Relaxed structures: Pmc21 AlGaN2(100) [wurtzite (11-20)] on Fd-3m MgAl2O4(111)

2 cells of AlGaN2(100) on 2 of MgAl2O4(111), with [010] along [1-10]; the film is strained by +4.9% and −3.0% in the plane and −0.6% along its normal. The learned potential PET-MAD placed the film on the substrate, for up to three pairs of terminations. DFT then relaxed up to 6 Å on each side of the interface, with the rest of the substrate held and the rest of the film rigid, and the same atoms of each slab alone.

The strained slab of Pmc21 AlGaN2(100) [wurtzite (11-20)] alone (24 Al, 24 Ga and 48 N atoms), relaxed in r2SCAN+rVV10:
96
Lattice="-2.8502 4.9368 0 -8.5507 -4.9368 0 0 0 30.24" pbc="T T F"
N -6.852 -2.965 6.561
N -2.576 -0.497 6.561
N -5.606 -0.187 6.561
N -1.33 2.282 6.561
Al -5.397 -1.963 6.769
Al -8.286 -1.896 6.769
Al -1.121 0.505 6.769
Al -4.01 0.572 6.769
N -8.314 -0.598 8.108
Ga -6.645 0.399 8.055
Ga -9.714 0.778 8.055
N -4.038 1.87 8.108
N -7.137 2.3 8.107
Ga -2.369 2.867 8.055
Ga -5.439 3.247 8.055
N -2.861 4.768 8.107
N -6.879 -2.983 9.667
Al -5.226 -2.079 9.69
Al -8.3 -1.692 9.69
N -2.604 -0.514 9.667
N -5.634 -0.203 9.667
Al -0.951 0.39 9.69
Al -4.024 0.776 9.691
N -1.359 2.266 9.667
N -8.321 -0.6 11.234
Ga -6.641 0.382 11.227
Ga -9.728 0.789 11.226
N -4.046 1.868 11.234
N -7.143 2.293 11.234
Ga -2.365 2.85 11.227
Ga -5.452 3.257 11.226
N -2.867 4.762 11.234
N -6.884 -2.978 12.789
Al -5.227 -2.081 12.789
Al -8.3 -1.687 12.79
N -2.609 -0.51 12.789
N -5.627 -0.21 12.789
Al -0.951 0.387 12.789
Al -4.024 0.781 12.79
N -1.351 2.258 12.789
N -8.312 -0.602 14.351
Ga -6.635 0.388 14.351
Ga -9.724 0.79 14.351
N -4.037 1.866 14.351
N -7.146 2.303 14.35
Ga -2.36 2.857 14.351
Ga -5.449 3.259 14.351
N -2.871 4.772 14.35
N -6.884 -2.978 15.913
Al -5.227 -2.081 15.912
Al -8.3 -1.687 15.913
N -2.609 -0.51 15.913
N -5.627 -0.21 15.912
Al -0.951 0.387 15.912
Al -4.024 0.781 15.913
N -1.351 2.258 15.912
N -8.312 -0.602 17.475
Ga -6.635 0.388 17.474
Ga -9.724 0.79 17.474
N -4.037 1.866 17.475
N -7.146 2.303 17.473
Ga -2.36 2.857 17.474
Ga -5.449 3.259 17.474
N -2.871 4.772 17.473
N -6.877 -2.972 19.033
Al -5.223 -2.077 19.031
Al -8.297 -1.687 19.032
N -2.602 -0.504 19.033
N -5.624 -0.204 19.032
Al -0.948 0.391 19.031
Al -4.021 0.781 19.032
N -1.349 2.264 19.032
N -8.312 -0.61 20.595
Ga -6.64 0.392 20.568
Ga -9.719 0.788 20.569
N -4.037 1.858 20.595
N -7.149 2.309 20.594
Ga -2.365 2.86 20.568
Ga -5.444 3.256 20.569
N -2.873 4.777 20.594
N -6.867 -2.968 22.166
Al -5.226 -2.058 22.19
Al -8.284 -1.7 22.191
N -2.591 -0.499 22.166
N -5.617 -0.198 22.164
Al -0.951 0.41 22.19
Al -4.009 0.768 22.191
N -1.341 2.27 22.164
Ga -6.817 0.498 23.487
Ga -9.715 0.581 23.489
Ga -5.44 3.049 23.489
Ga -2.541 2.967 23.487
N -8.283 -0.58 23.673
N -4.007 1.888 23.673
N -7.107 2.32 23.673
N -2.832 4.788 23.673

The interface (56 Al, 24 Ga, 16 Mg, 48 N and 64 O atoms), relaxed in r2SCAN+rVV10:
208
Lattice="-2.8502 4.9368 0 -8.5507 -4.9368 0 0 0 50.4" pbc="T T F"
Al -5.713 3.282 6.86
Mg -5.799 -3.348 7.239
Mg -2.748 1.707 7.313
O -2.879 -0.136 7.642
O -4.407 2.514 7.648
O -4.177 -2.411 7.66
O -7.181 -2.414 7.94
O -8.531 -0.075 7.943
O -9.865 -2.407 7.985
O -5.688 0.008 7.976
O -2.866 4.926 7.969
Al -8.509 -3.26 8.84
Al -9.927 -0.804 8.839
Al -7.168 -0.848 8.81
Al -4.369 -0.79 8.947
Al -5.72 1.55 8.948
Al -1.313 -0.759 8.973
O -2.849 -1.643 9.735
O -8.523 -1.63 9.918
O -4.382 0.762 10.018
O -7.317 -4.224 10.067
O -5.647 -1.461 10.08
O -1.308 0.702 10.074
O -6.938 0.78 10.082
O -2.896 3.453 10.075
Mg -5.743 -3.316 10.648
Mg -2.808 1.669 10.698
Al -8.542 -4.932 11.25
Al -5.72 -0.011 11.27
Mg -8.552 -1.647 11.811
Mg -2.849 -1.645 11.763
O -8.551 -3.468 12.492
O -10.129 -0.734 12.492
O -6.972 -0.734 12.492
O -4.429 -0.734 12.492
O -1.272 -0.734 12.492
O -5.7 1.469 12.492
O -5.7 -3.291 12.617
O -2.85 1.646 12.617
Al -7.126 -4.114 13.593
Al -5.7 -1.646 13.593
Al -7.126 0.823 13.593
Al -4.275 0.823 13.593
Al -1.425 0.823 13.593
Al -2.85 3.291 13.593
O -5.7 0 14.569
O 0 0 14.569
O -6.972 -2.557 14.694
O -4.429 -2.557 14.694
O -8.551 0.177 14.694
O -2.85 0.177 14.694
O -4.122 2.38 14.694
O -1.578 2.38 14.694
Mg -8.551 -1.646 15.339
Mg -2.85 -1.646 15.339
Al -5.7 -3.291 15.92
Al -2.85 1.646 15.92
Mg -5.7 0 16.502
Mg 0 0 16.502
O -6.972 -4.026 17.147
O -5.701 -1.823 17.147
O -7.279 0.911 17.147
O -4.122 0.911 17.147
O -1.578 0.911 17.147
O -2.85 3.114 17.147
O -8.551 -1.646 17.272
O -2.85 -1.646 17.272
Al -7.126 -2.468 18.248
Al -4.275 -2.468 18.248
Al -8.551 0 18.248
Al -2.85 0 18.248
Al -4.275 2.468 18.248
Al -1.425 2.468 18.248
O -5.7 -3.291 19.224
O -2.85 1.646 19.224
O -8.551 -3.114 19.349
O -9.823 -0.911 19.349
O -7.279 -0.911 19.349
O -4.122 -0.911 19.349
O -1.578 -0.911 19.349
O -5.7 1.822 19.349
Mg -5.693 0.003 20.014
Mg -2.857 4.929 19.986
Al -8.563 -1.638 20.587
Al -5.681 3.293 20.55
Mg -5.746 -3.304 21.158
Mg -2.806 1.664 21.168
O -2.864 -0.181 21.736
O -7.304 -2.354 21.818
O -8.53 -0.182 21.824
O -6.986 2.528 21.753
O -4.41 2.545 21.789
O -9.807 -2.332 21.887
O -2.877 4.881 21.897
O -5.671 -0.004 21.992
Al -4.189 -0.857 22.832
Al -8.58 -3.353 22.948
Al -7.157 -0.842 22.87
Al -5.674 1.722 22.865
Al -10.036 -0.766 22.962
Al -1.444 -0.799 22.973
O -7.245 -4.14 23.812
O -2.881 -1.652 23.81
O -1.331 0.753 23.871
O -5.685 -1.534 24.023
O -6.942 0.762 24.008
O -8.493 -1.561 24.093
O -4.322 0.756 24.071
O -2.901 3.523 24.111
Mg -8.639 1.543 24.554
Mg -2.658 1.716 24.608
Al -5.642 -0.036 24.89
Ga -8.732 -1.375 26.041
Ga -3.14 3.956 26.094
N -8.811 0.567 26.425
N -1.769 2.597 26.417
N -4.748 3.048 26.524
N -5.728 0.176 26.662
Ga -7.209 1.311 26.881
Ga -4.254 1.353 26.893
Al -7.088 -3.837 27.826
N -7.505 -1.963 27.773
N -0.174 0.215 27.776
Al -1.536 1.549 27.908
Al -2.764 -1.31 28.014
Al -5.894 -1.056 28.037
N -4.418 -2.218 28.092
N -3.12 0.526 28.097
Ga -8.486 -1.366 29.422
Ga -2.994 3.987 29.412
N -9.012 0.56 29.479
N -1.591 2.594 29.509
N -5.898 0.105 29.566
Ga -4.211 1.113 29.632
Ga -7.317 1.487 29.639
N -4.691 3.019 29.569
N -7.484 -1.96 31.041
N -0.178 0.197 31.037
Al -7.085 -3.844 31.056
N -4.439 -2.235 31.119
Al -2.771 -1.343 31.102
Al -5.886 -0.985 31.111
N -3.171 0.519 31.121
Al -1.567 1.517 31.067
Ga -8.481 -1.363 32.644
N -5.882 0.115 32.644
N -8.992 0.552 32.643
Ga -4.206 1.106 32.644
Ga -7.294 1.508 32.644
N -1.607 2.583 32.644
N -4.716 3.021 32.643
Ga -3.019 3.976 32.644
Al -7.072 -3.832 34.205
N -4.455 -2.261 34.206
N -7.472 -1.961 34.205
Al -2.797 -1.364 34.205
Al -5.87 -0.97 34.206
N -0.179 0.207 34.206
N -3.197 0.507 34.205
Al -1.595 1.498 34.206
Ga -8.481 -1.363 35.767
N -5.882 0.115 35.768
N -8.992 0.552 35.766
Ga -4.206 1.106 35.767
Ga -7.294 1.508 35.767
N -1.607 2.583 35.768
N -4.716 3.021 35.766
Ga -3.019 3.976 35.767
Al -7.072 -3.832 37.328
N -4.455 -2.261 37.329
N -7.472 -1.961 37.328
Al -2.797 -1.364 37.328
Al -5.87 -0.97 37.329
N -0.179 0.207 37.329
N -3.197 0.507 37.328
Al -1.595 1.498 37.329
Ga -8.486 -1.367 38.886
N -5.891 0.116 38.885
N -8.988 0.544 38.884
Ga -4.21 1.102 38.886
Ga -7.295 1.506 38.888
N -1.615 2.584 38.885
N -4.713 3.012 38.884
Ga -3.02 3.975 38.888
Al -7.072 -3.829 40.424
N -7.481 -1.952 40.448
Al -2.796 -1.36 40.424
Al -5.869 -0.976 40.424
N -3.206 0.517 40.448
Al -1.593 1.492 40.424
N -4.447 -2.268 40.452
N -0.172 0.201 40.452
N -5.88 0.122 42.01
N -8.977 0.55 42.009
N -1.604 2.59 42.01
N -4.702 3.019 42.009
Ga -8.486 -1.35 42.059
Ga -4.211 1.118 42.059
Ga -7.281 1.497 42.063
Ga -3.005 3.965 42.063
Al -7.241 -3.712 43.337
Al -5.852 -1.182 43.337
Al -2.965 -1.244 43.337
Al -1.577 1.287 43.337
N -4.417 -2.247 43.554
N -7.447 -1.938 43.55
N -0.142 0.222 43.554
N -3.171 0.53 43.55

The strained slab of Pmc21 AlGaN2(100) [wurtzite (11-20)] alone (24 Al, 24 Ga and 48 N atoms), relaxed in r2SCAN+rVV10:
96
Lattice="-2.8502 4.9368 0 -8.5507 -4.9368 0 0 0 30.24" pbc="T T F"
N -5.843 0.135 6.568
N -8.933 0.549 6.568
N -1.568 2.603 6.568
N -4.657 3.018 6.568
Ga -8.636 -1.273 6.735
Ga -4.361 1.196 6.735
Ga -7.273 1.303 6.735
Ga -2.998 3.771 6.735
Al -7.052 -3.824 8.044
Al -2.777 -1.356 8.044
Al -5.84 -0.987 8.044
Al -1.564 1.482 8.044
N -4.423 -2.253 8.075
N -7.441 -1.963 8.075
N -0.147 0.215 8.075
N -3.165 0.505 8.075
N -8.977 0.545 9.649
N -4.701 3.014 9.649
Ga -8.472 -1.372 9.661
N -5.868 0.098 9.65
Ga -4.197 1.097 9.661
Ga -7.276 1.494 9.661
N -1.593 2.567 9.65
Ga -3.001 3.962 9.661
Al -7.051 -3.837 11.203
N -4.431 -2.264 11.208
N -7.451 -1.965 11.207
Al -2.776 -1.369 11.203
Al -5.849 -0.979 11.204
N -0.155 0.205 11.208
N -3.176 0.503 11.207
Al -1.574 1.489 11.204
Ga -8.464 -1.374 12.765
N -5.866 0.104 12.765
N -8.975 0.542 12.764
Ga -4.189 1.095 12.765
Ga -7.278 1.497 12.765
N -1.59 2.572 12.765
N -4.7 3.01 12.764
Ga -3.002 3.965 12.765
Al -7.056 -3.843 14.326
N -4.438 -2.272 14.327
N -7.456 -1.972 14.326
Al -2.78 -1.375 14.326
Al -5.854 -0.981 14.327
N -0.163 0.197 14.327
N -3.18 0.497 14.326
Al -1.578 1.488 14.327
Ga -8.464 -1.374 15.888
N -5.866 0.104 15.889
N -8.975 0.542 15.887
Ga -4.189 1.095 15.888
Ga -7.278 1.497 15.888
N -1.59 2.572 15.889
N -4.7 3.01 15.887
Ga -3.002 3.965 15.888
Al -7.056 -3.843 17.449
N -7.456 -1.972 17.45
Al -2.78 -1.375 17.449
N -3.18 0.497 17.45
N -4.438 -2.272 17.45
Al -5.854 -0.981 17.45
N -0.163 0.197 17.45
Al -1.578 1.488 17.45
Ga -8.469 -1.378 19.007
N -5.874 0.105 19.006
N -8.972 0.533 19.005
Ga -4.193 1.091 19.007
Ga -7.278 1.495 19.009
N -1.599 2.573 19.006
N -4.696 3.001 19.005
Ga -3.003 3.964 19.009
Al -7.055 -3.839 20.545
Al -2.78 -1.371 20.545
Al -5.852 -0.987 20.545
Al -1.577 1.482 20.545
N -4.431 -2.278 20.573
N -7.465 -1.963 20.569
N -0.155 0.19 20.573
N -3.189 0.506 20.569
N -5.863 0.111 22.131
N -8.96 0.539 22.13
N -1.588 2.579 22.131
N -4.685 3.008 22.13
Ga -8.47 -1.361 22.18
Ga -4.194 1.107 22.18
Ga -7.264 1.486 22.184
Ga -2.989 3.955 22.184
Al -7.224 -3.723 23.459
Al -2.949 -1.254 23.459
Al -5.836 -1.192 23.458
Al -1.56 1.276 23.458
N -4.4 -2.257 23.675
N -7.43 -1.949 23.671
N -0.125 0.211 23.675
N -3.155 0.52 23.671
